Relaxed structures: Fm-3m KCl(100) on Pnnm In4Se3(010)

8 cells of KCl(100) on 3 of In4Se3(010), with [010] along [001]; the film is strained by −0.9% and −1.8% in the plane and +0.5% along its normal. The learned potential PET-MAD placed the film on the substrate, for up to three pairs of terminations. DFT then relaxed up to 6 Å on each side of the interface, with the rest of the substrate held and the rest of the film rigid, and the same atoms of each slab alone.

The interface (48 Cl, 72 In, 48 K and 54 Se atoms), relaxed in r2SCAN+rVV10:
222
Lattice="12.2554 0 0 0 12.3722 0 0 0 57.6" pbc="T T F"
Se 4.082 8.149 6.786
Se 8.167 8.149 6.786
Se 12.253 8.149 6.786
In 4.083 11.017 7.153
In 8.169 11.017 7.153
In 12.254 11.017 7.153
In 2.038 7.889 8.415
In 6.123 7.889 8.415
In 10.209 7.889 8.415
Se 2.042 10.443 9.459
Se 6.128 10.443 9.459
Se 10.213 10.443 9.459
In 2.05 6.507 10.827
In 6.135 6.507 10.827
In 10.221 6.507 10.827
Se 2.051 1.744 11.311
Se 6.137 1.744 11.311
Se 10.222 1.744 11.311
In -0.001 10.434 11.288
In 4.084 10.434 11.288
In 8.169 10.434 11.288
Se 0.005 7.881 12.074
Se 4.09 7.881 12.074
Se 8.176 7.881 12.074
In 2.04 4.151 12.36
In 6.125 4.151 12.36
In 10.21 4.151 12.36
In 0.011 0.523 12.608
In 4.096 0.523 12.608
In 8.181 0.523 12.608
Se 0 4.319 14.114
Se 4.085 4.319 14.114
Se 8.17 4.319 14.114
In 2.043 7.49 14.471
In 6.128 7.49 14.471
In 10.213 7.49 14.471
Se 2.043 10.444 14.479
Se 6.128 10.444 14.479
Se 10.213 10.444 14.479
In 0 1.779 15.076
In 4.085 1.779 15.076
In 8.17 1.779 15.076
In 0 10.593 16.149
In 4.085 10.593 16.149
In 8.17 10.593 16.149
Se 2.043 1.928 16.747
Se 6.128 1.928 16.747
Se 10.213 1.928 16.747
In 2.043 4.882 16.755
In 6.128 4.882 16.755
In 10.213 4.882 16.755
Se 0 8.053 17.112
Se 4.085 8.053 17.112
Se 8.17 8.053 17.112
In 0 12.056 18.503
In 4.085 12.056 18.503
In 8.17 12.056 18.503
In 2.043 8.176 18.869
In 6.128 8.176 18.869
In 10.213 8.176 18.869
Se 0 4.465 19.142
Se 4.085 4.465 19.142
Se 8.17 4.465 19.142
Se 2.043 10.651 19.806
Se 6.128 10.651 19.806
Se 10.213 10.651 19.806
In 0 1.99 20.079
In 4.085 1.99 20.079
In 8.17 1.99 20.079
In 2.043 5.87 20.445
In 6.128 5.87 20.445
In 10.213 5.87 20.445
Se 2.043 1.867 21.836
Se 6.128 1.867 21.836
Se 10.213 1.867 21.836
Se 0 8.114 22.201
Se 4.085 8.114 22.201
Se 8.17 8.114 22.201
In 0 11.068 22.193
In 4.085 11.068 22.193
In 8.17 11.068 22.193
In 2.043 4.407 22.799
In 6.128 4.407 22.799
In 10.213 4.407 22.799
In 2.043 7.965 23.872
In 6.128 7.965 23.872
In 10.213 7.965 23.872
In 0 1.304 24.477
In 4.085 1.304 24.477
In 8.17 1.304 24.477
Se 0 4.258 24.469
Se 4.085 4.258 24.469
Se 8.17 4.258 24.469
Se 2.043 10.506 24.834
Se 6.128 10.506 24.834
Se 10.213 10.506 24.834
In 2.033 6.73 26.351
In 6.136 6.73 26.352
In 10.21 6.718 26.358
In 4.085 10.338 26.581
In 8.172 10.338 26.573
In 12.253 10.337 26.573
Se 2.045 1.743 26.848
Se 6.124 1.745 26.85
Se 10.213 1.774 26.914
In 1.974 4.278 27.684
In 6.191 4.28 27.689
Se 4.084 7.951 27.657
Se 8.171 7.966 27.663
Se 12.252 7.963 27.662
In 10.205 4.312 27.802
In 0.011 0.342 28.067
In 8.16 0.343 28.064
In 4.085 0.355 28.087
Se 4.082 4.315 29.429
Se 0.017 4.299 29.586
Se 8.145 4.3 29.594
In 0.059 1.713 30.458
In 8.106 1.713 30.456
In 4.079 1.787 30.465
In 2.194 4.918 31.784
In 5.947 4.892 31.805
Se 10.209 1.687 32.041
Se 2.055 2.02 32.128
Se 6.106 1.999 32.128
In 10.216 4.476 32.267
K 4.096 0.464 34.956
Cl 4.093 3.621 35.049
Cl 1.013 6.505 35.087
Cl 7.171 6.512 35.088
K 4.092 6.67 35.15
Cl 4.094 9.721 35.108
K 10.223 0.395 35.164
K 1.056 3.383 35.236
K 7.13 3.392 35.241
Cl 10.221 3.614 35.158
K 10.22 6.698 35.241
K 1.031 9.66 35.162
K 7.156 9.669 35.16
Cl 10.221 9.703 35.172
Cl 1.011 0.334 35.303
Cl 7.18 0.344 35.306
Cl 4.086 0.443 38.228
K 4.084 9.728 38.248
K 1.031 0.383 38.329
K 7.142 0.384 38.331
Cl 10.214 0.439 38.297
Cl 1.018 3.494 38.3
K 4.082 3.512 38.253
Cl 7.15 3.498 38.302
K 10.213 3.513 38.315
K 1.024 6.579 38.268
Cl 4.084 6.613 38.258
K 7.144 6.584 38.269
Cl 10.212 6.607 38.302
Cl 1.021 9.653 38.282
Cl 7.149 9.655 38.281
K 10.213 9.72 38.286
Cl 1.017 0.413 41.414
K 4.081 0.413 41.414
Cl 7.145 0.413 41.414
K 10.209 0.413 41.414
K 1.017 3.506 41.414
Cl 4.081 3.506 41.414
K 7.145 3.506 41.414
Cl 10.209 3.506 41.414
Cl 1.017 6.599 41.414
K 4.081 6.599 41.414
Cl 7.145 6.599 41.414
K 10.209 6.599 41.414
K 1.017 9.692 41.414
Cl 4.081 9.692 41.414
K 7.145 9.692 41.414
Cl 10.209 9.692 41.414
K 1.017 0.413 44.551
Cl 4.081 0.413 44.551
K 7.145 0.413 44.551
Cl 10.209 0.413 44.551
Cl 1.017 3.506 44.551
K 4.081 3.506 44.551
Cl 7.145 3.506 44.551
K 10.209 3.506 44.551
K 1.017 6.599 44.551
Cl 4.081 6.599 44.551
K 7.145 6.599 44.551
Cl 10.209 6.599 44.551
Cl 1.017 9.692 44.551
K 4.081 9.692 44.551
Cl 7.145 9.692 44.551
K 10.209 9.692 44.551
Cl 1.025 0.419 47.684
K 4.09 0.42 47.683
Cl 7.152 0.419 47.684
K 10.218 0.42 47.683
K 1.026 3.513 47.683
Cl 4.088 3.512 47.684
K 7.154 3.513 47.683
Cl 10.216 3.512 47.684
Cl 1.025 6.605 47.684
K 4.09 6.606 47.683
Cl 7.152 6.605 47.684
K 10.218 6.606 47.683
K 1.026 9.699 47.683
Cl 4.088 9.698 47.684
K 7.154 9.699 47.683
Cl 10.216 9.698 47.684
K 1.021 0.418 50.786
Cl 4.084 0.418 50.812
K 7.149 0.418 50.786
Cl 10.212 0.418 50.812
Cl 1.021 3.511 50.812
K 4.085 3.511 50.786
Cl 7.148 3.511 50.812
K 10.212 3.511 50.786
K 1.021 6.604 50.786
Cl 4.084 6.604 50.812
K 7.149 6.604 50.786
Cl 10.212 6.604 50.812
Cl 1.021 9.697 50.812
K 4.085 9.697 50.786
Cl 7.148 9.697 50.812
K 10.212 9.697 50.786

The strained slab of Fm-3m KCl(100) alone (48 Cl and 48 K atoms), relaxed in r2SCAN+rVV10:
96
Lattice="12.2554 0 0 0 12.3722 0 0 0 28.8" pbc="T T F"
Cl 1.016 0.425 6.568
K 4.077 0.425 6.6
Cl 7.142 0.424 6.578
K 10.21 0.429 6.599
K 1.015 3.519 6.603
Cl 4.081 3.52 6.574
K 7.145 3.517 6.604
Cl 10.207 3.52 6.578
Cl 1.017 6.609 6.577
K 4.081 6.612 6.601
Cl 7.147 6.612 6.576
K 10.21 6.612 6.6
K 1.021 9.703 6.604
Cl 4.083 9.704 6.578
K 7.149 9.704 6.609
Cl 10.212 9.708 6.58
K 1.015 0.417 9.698
Cl 4.077 0.418 9.703
K 7.145 0.417 9.701
Cl 10.209 0.421 9.704
Cl 1.018 3.511 9.705
K 4.08 3.511 9.698
Cl 7.147 3.51 9.706
K 10.211 3.513 9.701
K 1.017 6.601 9.701
Cl 4.08 6.605 9.704
K 7.148 6.604 9.701
Cl 10.21 6.606 9.704
Cl 1.02 9.698 9.705
K 4.086 9.696 9.703
Cl 7.149 9.697 9.704
K 10.214 9.702 9.703
Cl 1.014 0.415 12.834
K 4.078 0.415 12.834
Cl 7.141 0.415 12.834
K 10.205 0.415 12.834
K 1.014 3.508 12.834
Cl 4.078 3.508 12.834
K 7.141 3.508 12.834
Cl 10.205 3.508 12.834
Cl 1.014 6.601 12.834
K 4.078 6.601 12.834
Cl 7.141 6.601 12.834
K 10.205 6.601 12.834
K 1.014 9.694 12.834
Cl 4.078 9.694 12.834
K 7.141 9.694 12.834
Cl 10.205 9.694 12.834
K 1.014 0.415 15.971
Cl 4.078 0.415 15.971
K 7.141 0.415 15.971
Cl 10.205 0.415 15.971
Cl 1.014 3.508 15.971
K 4.078 3.508 15.971
Cl 7.141 3.508 15.971
K 10.205 3.508 15.971
K 1.014 6.601 15.971
Cl 4.078 6.601 15.971
K 7.141 6.601 15.971
Cl 10.205 6.601 15.971
Cl 1.014 9.694 15.971
K 4.078 9.694 15.971
Cl 7.141 9.694 15.971
K 10.205 9.694 15.971
Cl 1.021 0.42 19.104
K 4.087 0.421 19.103
Cl 7.149 0.42 19.104
K 10.214 0.421 19.103
K 1.023 3.514 19.103
Cl 4.085 3.513 19.104
K 7.151 3.514 19.103
Cl 10.212 3.513 19.104
Cl 1.021 6.606 19.104
K 4.087 6.607 19.103
Cl 7.149 6.606 19.104
K 10.214 6.607 19.103
K 1.023 9.7 19.103
Cl 4.085 9.699 19.104
K 7.151 9.7 19.103
Cl 10.212 9.699 19.104
K 1.017 0.419 22.206
Cl 4.081 0.419 22.232
K 7.145 0.419 22.206
Cl 10.208 0.419 22.232
Cl 1.017 3.513 22.232
K 4.081 3.512 22.206
Cl 7.145 3.513 22.232
K 10.209 3.512 22.206
K 1.017 6.605 22.206
Cl 4.081 6.606 22.232
K 7.145 6.605 22.206
Cl 10.208 6.606 22.232
Cl 1.017 9.698 22.232
K 4.081 9.698 22.206
Cl 7.145 9.698 22.232
K 10.209 9.698 22.206
